Relaxed crystal structures

SrSbSeIF (P4/nmm), relaxed in r2SCAN+rVV10:
{"group": "P4/nmm", "origin": 2, "cell": {"a": 4.295, "c": 15.437}, "sites": [["Sr", "2c", 0.25, 0.25, 0.0841], ["Sb", "2c", 0.25, 0.25, 0.5816], ["Se", "2c", 0.25, 0.25, 0.4125], ["I", "2c", 0.25, 0.25, 0.8138], ["F", "2a", 0.75, 0.25, 0]]}

SrHg2IF (P4/nmm), relaxed in r2SCAN+rVV10:
{"group": "P4/nmm", "origin": 2, "cell": {"a": 4.171, "c": 15.83}, "sites": [["Sr", "2c", 0.25, 0.25, 0.0857], ["Hg", "2c", 0.25, 0.25, 0.5635], ["Hg", "2c", 0.25, 0.25, 0.3591], ["I", "2c", 0.25, 0.25, 0.8108], ["F", "2a", 0.75, 0.25, 0]]}

NaSrSbI2 (P4/nmm), relaxed in r2SCAN+rVV10:
{"group": "P4/nmm", "origin": 2, "cell": {"a": 4.431, "c": 17.008}, "sites": [["Sr", "2c", 0.25, 0.25, 0.1549], ["Na", "2c", 0.25, 0.25, 0.5848], ["I", "2c", 0.25, 0.25, 0.3991], ["I", "2c", 0.25, 0.25, 0.7727], ["Sb", "2a", 0.75, 0.25, 0]]}

NaSrBiI2 (P4/nmm), relaxed in r2SCAN+rVV10:
{"group": "P4/nmm", "origin": 2, "cell": {"a": 4.547, "c": 16.726}, "sites": [["Sr", "2c", 0.25, 0.25, 0.1612], ["Na", "2c", 0.25, 0.25, 0.5854], ["I", "2c", 0.25, 0.25, 0.398], ["I", "2c", 0.25, 0.25, 0.7719], ["Bi", "2a", 0.75, 0.25, 0]]}

KSrBiBr2 (P4/nmm), relaxed in r2SCAN+rVV10:
{"group": "P4/nmm", "origin": 2, "cell": {"a": 4.499, "c": 16.179}, "sites": [["Sr", "2c", 0.25, 0.25, 0.1673], ["K", "2c", 0.25, 0.25, 0.5896], ["Br", "2c", 0.25, 0.25, 0.386], ["Br", "2c", 0.25, 0.25, 0.7803], ["Bi", "2a", 0.75, 0.25, 0]]}

RbBaBiBr2 (P4/nmm), relaxed in r2SCAN+rVV10:
{"group": "P4/nmm", "origin": 2, "cell": {"a": 4.635, "c": 16.932}, "sites": [["Ba", "2c", 0.25, 0.25, 0.1683], ["Rb", "2c", 0.25, 0.25, 0.5894], ["Br", "2c", 0.25, 0.25, 0.3834], ["Br", "2c", 0.25, 0.25, 0.7815], ["Bi", "2a", 0.75, 0.25, 0]]}

KSrBiIBr (P4/nmm), relaxed in r2SCAN+rVV10:
{"group": "P4/nmm", "origin": 2, "cell": {"a": 4.547, "c": 17.361}, "sites": [["Sr", "2c", 0.25, 0.25, 0.1553], ["K", "2c", 0.25, 0.25, 0.5843], ["Br", "2c", 0.25, 0.25, 0.3956], ["I", "2c", 0.25, 0.25, 0.7791], ["Bi", "2a", 0.75, 0.25, 0]]}

NaSrBiI2 (I4/mmm), relaxed in r2SCAN+rVV10:
{"group": "I4/mmm", "cell": {"a": 4.541, "c": 33.505}, "sites": [["Bi", "4c", 0, 0.5, 0], ["Sr", "4e", 0, 0, 0.0805], ["I", "4e", 0, 0, 0.3858], ["Na", "4e", 0, 0, 0.2926], ["I", "4e", 0, 0, 0.199]]}

NaSrBiI2 (P4/nmm), relaxed in r2SCAN+rVV10:
{"group": "P4/nmm", "origin": 2, "cell": {"a": 4.646, "c": 16.701}, "sites": [["Sr", "2c", 0.25, 0.25, 0.1602], ["Na", "2b", 0.75, 0.25, 0.5], ["I", "2c", 0.25, 0.25, 0.3901], ["I", "2c", 0.25, 0.25, 0.7677], ["Bi", "2a", 0.75, 0.25, 0]]}
